Relaxed structures: Pm-3m PrCd(110) on P-4m2 Ga2AsP(100) [zincblende (110)]

1 cell of PrCd(110) on 1 of Ga2AsP(100), with [001] along [010]; the film is strained by +2.1% and +1.6% in the plane and −1.8% along its normal. The learned potential PET-MAD placed the film on the substrate, for up to three pairs of terminations. DFT then relaxed up to 6 Å on each side of the interface, with the rest of the substrate held and the rest of the film rigid, and the same atoms of each slab alone.

The interface (6 As, 5 Cd, 12 Ga, 6 P and 5 Pr atoms), relaxed in r2SCAN+rVV10:
34
Lattice="3.9122 0 0 0 5.5611 0 0 0 48" pbc="T T F"
As 0 0.17 6.574
Ga 1.956 4.547 7.309
Ga 0.007 1.435 8.696
P 1.962 2.784 8.843
As 0.004 0.038 10.735
Ga 1.96 4.15 10.793
Ga 0 1.439 12.721
P 1.956 2.781 12.721
As 0 0 14.677
Ga 1.956 4.122 14.677
Ga 0 1.439 16.633
P 1.956 2.781 16.633
As 0 0 18.589
Ga 1.956 4.122 18.589
Ga 0 1.439 20.545
P 1.956 2.781 20.545
As 0 0 22.501
Ga 1.956 4.122 22.501
P 1.954 2.78 24.439
Ga 3.91 1.444 24.468
As 3.909 0.007 26.444
Ga 1.953 4.12 26.381
P 1.951 2.841 28.357
Ga 3.907 1.277 28.544
Pr 3.906 4.031 30.28
Cd 1.949 1.145 30.732
Cd 1.948 3.879 33.088
Pr 3.905 1.135 33.272
Cd 1.948 1.141 35.861
Pr 3.904 3.922 35.861
Pr 3.901 1.138 38.533
Cd 1.952 3.924 38.733
Cd 1.952 1.14 41.2
Pr 3.904 3.917 41.364

The strained slab of Pm-3m PrCd(110) alone (5 Cd and 5 Pr atoms), relaxed in r2SCAN+rVV10:
10
Lattice="3.9122 0 0 0 5.5611 0 0 0 25.6" pbc="T T F"
Cd 1.945 1.21 7.453
Pr 3.901 3.99 7.53
Pr 3.901 1.21 10.082
Cd 1.945 3.99 10.114
Cd 1.945 1.21 12.797
Pr 3.901 3.99 12.797
Pr 3.897 1.206 15.469
Cd 1.949 3.993 15.668
Cd 1.948 1.209 18.136
Pr 3.9 3.986 18.3

The interface (6 As, 5 Cd, 12 Ga, 6 P and 5 Pr atoms), relaxed in r2SCAN+rVV10:
34
Lattice="3.9122 0 0 0 5.5611 0 0 0 48" pbc="T T F"
P 1.956 2.947 6.557
Ga 3.911 1.808 7.098
Ga 1.962 4.116 8.625
As 0.005 5.553 8.669
Ga 0.002 1.444 10.639
P 1.958 2.796 10.626
As 0 0 12.587
Ga 1.956 4.122 12.587
Ga 0 1.439 14.543
P 1.956 2.781 14.543
As 0 0 16.499
Ga 1.956 4.122 16.499
Ga 0 1.439 18.455
P 1.956 2.781 18.455
As 0 0 20.411
Ga 1.956 4.122 20.411
Ga 0 1.439 22.367
P 1.956 2.781 22.367
Ga 1.954 4.124 24.33
As 3.91 5.56 24.322
Ga 3.909 1.44 26.272
P 1.953 2.784 26.297
As 3.907 0.03 28.268
Ga 1.951 3.918 28.397
Pr 1.95 1.141 30.3
Cd 3.906 3.808 30.639
Cd 3.906 1.026 33.106
Pr 1.949 3.845 33.219
Pr 1.949 1.074 35.833
Cd 3.906 3.854 35.833
Pr 1.946 3.851 38.505
Cd 3.91 1.076 38.705
Cd 3.909 3.853 41.172
Pr 1.949 1.069 41.336
